Relaxed surfaces of BaTe2In2 (R-3m)

Miller indices refer to the conventional cell with roughly a = 4.8 Å, c = 27.8 Å. A slab's termination, or an adsorbate's site, needn't be the most stable one. Unless it was free, the lattice is the bulk crystal's, which may come from another functional.

A (0001) slab (2 Ba, 4 In and 4 Te atoms), relaxed in r2SCAN+rVV10:
10
Lattice="4.7395 0 0 -2.3697 4.1045 0 0 0 32.588" pbc="T T F"
In 0 0 7.819
Te 2.37 1.368 9.534
Ba 0 2.736 11.66
Te 0 0 13.788
In 2.37 1.368 15.429
In 0 2.736 17.159
Te 0 0 18.8
Ba 2.37 1.368 20.928
Te 0 2.736 23.054
In 0 0 24.769

A (01-15) slab (5 Ba, 10 In and 10 Te atoms), relaxed in r2SCAN+rVV10:
25
Lattice="4.7395 0 0 2.3697 11.5135 0 0 0 29.3258" pbc="T T F"
Te 2.368 1.71 7.903
In 2.37 11.097 8.004
Ba 4.739 4.187 8.073
Te 2.37 6.676 8.257
In 4.739 8.744 8.437
Te 2.369 10.698 11.213
Ba 2.37 1.72 11.301
In 2.37 6.361 11.29
Te 4.74 4.252 11.505
In 4.739 8.562 11.501
Te 4.739 8.309 14.53
In 2.369 6.161 14.563
Ba 2.37 10.833 14.663
Te 2.37 1.844 14.796
In 4.74 3.992 14.763
In 2.37 1.592 17.825
Te 2.369 5.902 17.82
In 4.739 3.793 18.036
Ba 4.739 8.433 18.024
Te 2.37 10.969 18.113
In 2.37 1.409 20.889
Te 4.739 3.477 21.069
Ba 2.37 5.966 21.253
In 2.37 10.57 21.322
Te 4.741 8.443 21.423

A (01-18) slab (6 Ba, 12 In and 12 Te atoms), relaxed in r2SCAN+rVV10:
30
Lattice="4.7395 0 0 0 14.3375 0 0 0 31.2673" pbc="T T F"
In 0 3.563 7.86
Te 2.37 5.662 8.305
Ba 0 8.024 9.008
Te 2.37 10.419 9.758
In 0 12.357 10.404
In 2.37 0.372 10.522
Te 0 2.505 10.954
Ba 2.37 4.911 11.618
Te 0 7.348 12.379
In 2.37 9.425 12.647
In 0 11.516 13.352
Te 2.37 13.684 13.548
Ba 0 1.767 14.291
Te 2.37 4.21 15.043
In 0 6.318 15.486
In 2.37 8.494 15.781
Te 0 10.602 16.224
Ba 2.37 13.045 16.977
Te 0 1.128 17.719
In 2.37 3.296 17.916
In 0 5.387 18.62
Te 2.37 7.464 18.888
Ba 0 9.901 19.65
Te 2.37 12.307 20.313
In 0 0.103 20.746
In 2.37 2.455 20.863
Te 0 4.393 21.509
Ba 2.37 6.788 22.259
Te 0 9.15 22.963
In 2.37 11.249 23.407

A (0 1 -1 11) slab (6 Ba, 12 In and 12 Te atoms), relaxed in r2SCAN+rVV10:
30
Lattice="4.7395 0 0 2.3697 17.671 0 0 0 30.0979" pbc="T T F"
In 4.739 2.874 7.873
Te 2.37 4.881 8.644
Ba 4.739 7.123 9.646
In 4.739 16.98 9.992
Te 4.739 1.345 10.762
Te 2.37 9.368 10.77
In 4.739 11.185 11.684
Ba 2.37 3.609 11.801
In 2.37 13.523 12.14
Te 4.739 5.949 12.88
Te 4.739 15.602 12.877
In 2.37 7.997 13.534
Ba 4.739 0.181 14
In 4.739 9.975 14.502
Te 2.37 12.061 14.967
Te 2.37 2.499 15.131
In 4.739 4.585 15.596
Ba 4.739 14.379 16.098
In 2.37 6.563 16.564
Te 4.739 8.611 17.218
Te 2.37 16.629 17.221
In 2.37 1.037 17.958
Ba 2.37 10.951 18.297
In 4.739 3.375 18.414
Te 2.37 5.192 19.328
Te 4.739 13.215 19.335
In 2.37 15.252 20.106
Ba 4.739 7.438 20.452
Te 2.37 9.679 21.454
In 4.739 11.686 22.225
